Relaxed structures from a DFT study of CHCCHO adsorbed on Co(0001)

They can include metastable forms and reference structures, such as a clean host or a free molecule. Learned potentials proposed many of the starting structures, and made any amorphous part.

A slab (C3Co64H2O, net moment 103.1 μB), relaxed in rev-vdW-DF2 with the first 32 atoms held:
70
Lattice="9.913 0 0 -4.9565 8.5849 0 0 0 22.5" pbc="T T F"
Co 0 1.431 6
Co 2.478 1.431 6
Co 4.957 1.431 6
Co 7.435 1.431 6
Co -1.239 3.577 6
Co 1.239 3.577 6
Co 3.717 3.577 6
Co 6.196 3.577 6
Co -2.478 5.723 6
Co 0 5.723 6
Co 2.478 5.723 6
Co 4.957 5.723 6
Co -3.717 7.87 6
Co -1.239 7.87 6
Co 1.239 7.87 6
Co 3.717 7.87 6
Co 1.239 0.715 8.001
Co 3.717 0.715 8.001
Co 6.196 0.715 8.001
Co 8.674 0.715 8.001
Co 0 2.862 8.001
Co 2.478 2.862 8.001
Co 4.957 2.862 8.001
Co 7.435 2.862 8.001
Co -1.239 5.008 8.001
Co 1.239 5.008 8.001
Co 3.717 5.008 8.001
Co 6.196 5.008 8.001
Co -2.478 7.154 8.001
Co 0 7.154 8.001
Co 2.478 7.154 8.001
Co 4.957 7.154 8.001
Co 0.002 1.43 10.024
Co 2.483 1.426 10.033
Co 7.44 1.417 9.993
Co -1.223 3.581 10.02
Co -2.496 5.72 10.038
Co 0.013 5.721 10.038
Co 2.467 5.711 10.044
Co 4.957 5.71 10.044
Co -3.716 7.87 10.029
Co -1.235 7.869 10.023
Co 1.239 7.866 10.027
Co 3.719 7.851 10.028
Co 4.966 1.448 10.058
Co 1.243 3.572 10.071
Co 3.739 3.567 10.061
Co 6.203 3.576 10.069
Co 8.687 0.676 11.944
Co 1.246 0.721 11.97
Co 3.736 0.729 11.971
Co 6.216 0.696 11.956
Co 2.506 2.844 11.977
Co 7.493 2.764 11.951
Co 3.661 5.024 11.966
Co -1.255 5.123 11.994
Co 6.166 5.069 12.048
Co 2.465 7.142 11.97
Co -2.477 7.186 11.961
Co 0.003 7.188 11.969
Co 4.959 7.158 11.967
Co 0.042 2.818 12.059
Co 4.971 2.881 12.102
Co 1.198 4.976 12.069
C -1.452 3.776 13.361
C -0.145 4.253 13.47
O 6.07 3.848 13.641
C 7.257 3.23 13.903
H 0.307 4.551 14.426
H 7.236 2.461 14.683

A slab (C3Co64H2O, net moment 103.1 μB), relaxed in rev-vdW-DF2 with the first 32 atoms held:
70
Lattice="9.913 0 0 -4.9565 8.5849 0 0 0 22.5" pbc="T T F"
Co 0 1.431 6
Co 2.478 1.431 6
Co 4.957 1.431 6
Co 7.435 1.431 6
Co -1.239 3.577 6
Co 1.239 3.577 6
Co 3.717 3.577 6
Co 6.196 3.577 6
Co -2.478 5.723 6
Co 0 5.723 6
Co 2.478 5.723 6
Co 4.957 5.723 6
Co -3.717 7.87 6
Co -1.239 7.87 6
Co 1.239 7.87 6
Co 3.717 7.87 6
Co 1.239 0.715 8.001
Co 3.717 0.715 8.001
Co 6.196 0.715 8.001
Co 8.674 0.715 8.001
Co 0 2.862 8.001
Co 2.478 2.862 8.001
Co 4.957 2.862 8.001
Co 7.435 2.862 8.001
Co -1.239 5.008 8.001
Co 1.239 5.008 8.001
Co 3.717 5.008 8.001
Co 6.196 5.008 8.001
Co -2.478 7.154 8.001
Co 0 7.154 8.001
Co 2.478 7.154 8.001
Co 4.957 7.154 8.001
Co 2.466 1.419 10.043
Co 4.947 1.434 10.029
Co 7.436 1.425 10.022
Co -1.236 3.575 10.032
Co 3.711 3.577 10.042
Co 6.2 3.569 10.028
Co -2.471 5.719 10.023
Co 4.952 5.701 10.036
Co -3.709 7.874 10.04
Co -1.239 7.863 10.03
Co 1.232 7.872 9.993
Co 3.733 7.874 10.019
Co 0.001 1.429 10.068
Co 1.246 3.596 10.061
Co 0.023 5.717 10.059
Co 2.486 5.723 10.071
Co 6.172 0.739 11.943
Co 2.427 7.252 11.95
Co 3.705 0.705 11.971
Co 2.468 2.8 11.964
Co 0.005 2.888 11.977
Co 4.965 2.854 11.967
Co 7.447 2.858 11.968
Co 3.761 4.945 12.048
Co -1.214 5.011 11.97
Co 6.229 4.987 11.96
Co -2.444 7.132 11.972
Co 5.047 7.075 11.994
Co -0.004 7.174 11.958
Co 1.195 0.686 12.067
Co 8.665 0.768 12.057
Co 1.266 5.009 12.107
C 3.786 7.561 13.365
C 4.837 8.473 13.471
O 2.648 5.452 13.64
C 2.706 6.791 13.898
H 0.361 0.143 14.424
H 2.03 7.159 14.679

A slab (C3Co64H2O, net moment 103.1 μB), relaxed in rev-vdW-DF2 with the first 32 atoms held:
70
Lattice="9.913 0 0 -4.9565 8.5849 0 0 0 22.5" pbc="T T F"
Co 0 1.431 6
Co 2.478 1.431 6
Co 4.957 1.431 6
Co 7.435 1.431 6
Co -1.239 3.577 6
Co 1.239 3.577 6
Co 3.717 3.577 6
Co 6.196 3.577 6
Co -2.478 5.723 6
Co 0 5.723 6
Co 2.478 5.723 6
Co 4.957 5.723 6
Co -3.717 7.87 6
Co -1.239 7.87 6
Co 1.239 7.87 6
Co 3.717 7.87 6
Co 1.239 0.715 8.001
Co 3.717 0.715 8.001
Co 6.196 0.715 8.001
Co 8.674 0.715 8.001
Co 0 2.862 8.001
Co 2.478 2.862 8.001
Co 4.957 2.862 8.001
Co 7.435 2.862 8.001
Co -1.239 5.008 8.001
Co 1.239 5.008 8.001
Co 3.717 5.008 8.001
Co 6.196 5.008 8.001
Co -2.478 7.154 8.001
Co 0 7.154 8.001
Co 2.478 7.154 8.001
Co 4.957 7.154 8.001
Co 0.027 1.429 10.037
Co 2.487 1.417 10.042
Co 4.978 1.42 10.044
Co 7.433 1.428 10.041
Co -1.233 3.576 10.023
Co 1.249 3.578 10.027
Co 3.725 3.559 10.027
Co 6.207 3.573 10.028
Co 0.008 5.719 10.033
Co 2.49 5.722 10.023
Co 4.965 5.709 9.993
Co 3.714 7.875 10.02
Co -2.474 5.739 10.056
Co -3.711 7.868 10.07
Co -1.248 7.859 10.061
Co 1.246 7.865 10.07
Co 3.716 4.97 11.944
Co 4.904 7.057 11.95
Co 3.781 0.731 11.966
Co 1.275 0.778 12.045
Co 8.7 0.829 11.997
Co 0.007 2.894 11.959
Co 2.484 2.865 11.965
Co 4.976 2.851 11.969
Co 7.441 2.895 11.972
Co -1.247 5.02 11.97
Co 1.243 5.016 11.968
Co 6.189 4.99 11.956
Co -0.018 7.138 11.978
Co 6.247 0.684 12.066
Co 2.444 7.118 12.056
Co -2.483 7.17 12.105
C 3.962 8.085 13.372
C 2.645 8.534 13.475
O -3.558 8.141 13.634
C 5.165 7.532 13.903
H 7.141 0.241 14.428
H 5.185 6.76 14.681

A slab (C3Co64H2O, net moment 103.2 μB), relaxed in rev-vdW-DF2 with the first 32 atoms held:
70
Lattice="9.913 0 0 -4.9565 8.5849 0 0 0 22.5" pbc="T T F"
Co 0 1.431 6
Co 2.478 1.431 6
Co 4.957 1.431 6
Co 7.435 1.431 6
Co -1.239 3.577 6
Co 1.239 3.577 6
Co 3.717 3.577 6
Co 6.196 3.577 6
Co -2.478 5.723 6
Co 0 5.723 6
Co 2.478 5.723 6
Co 4.957 5.723 6
Co -3.717 7.87 6
Co -1.239 7.87 6
Co 1.239 7.87 6
Co 3.717 7.87 6
Co 1.239 0.715 8.001
Co 3.717 0.715 8.001
Co 6.196 0.715 8.001
Co 8.674 0.715 8.001
Co 0 2.862 8.001
Co 2.478 2.862 8.001
Co 4.957 2.862 8.001
Co 7.435 2.862 8.001
Co -1.239 5.008 8.001
Co 1.239 5.008 8.001
Co 3.717 5.008 8.001
Co 6.196 5.008 8.001
Co -2.478 7.154 8.001
Co 0 7.154 8.001
Co 2.478 7.154 8.001
Co 4.957 7.154 8.001
Co 0.005 1.425 10.02
Co 2.488 1.414 10.014
Co 4.958 1.426 10.048
Co 7.43 1.424 10.048
Co -1.23 3.572 10.032
Co 1.248 3.585 10.045
Co 6.213 3.581 10.005
Co -2.462 5.723 10.028
Co 4.963 5.709 10.03
Co -3.71 7.854 10.028
Co -1.225 7.86 10.043
Co 1.238 7.871 10.043
Co 3.725 7.863 10.026
Co 3.726 3.584 10.05
Co 0.024 5.708 10.06
Co 2.485 5.716 10.072
Co 1.209 0.679 11.95
Co 3.693 0.651 12.046
Co 6.171 0.719 12.046
Co 8.667 0.714 11.968
Co -0.013 2.838 11.961
Co 2.432 2.761 11.958
Co 5.047 2.913 12.001
Co 7.463 2.867 11.966
Co -1.228 4.998 11.977
Co 6.213 5.011 11.953
Co -2.473 7.143 11.972
Co 0.008 7.124 11.98
Co 4.954 7.147 11.963
Co 2.474 7.21 11.959
Co 1.263 5.002 12.101
Co 3.739 5.061 12.053
C 3.819 2.43 13.388
C 4.852 1.496 13.453
O 2.635 4.495 13.644
C 2.736 3.17 13.931
H 5.357 1.228 14.391
H 2.06 2.787 14.705
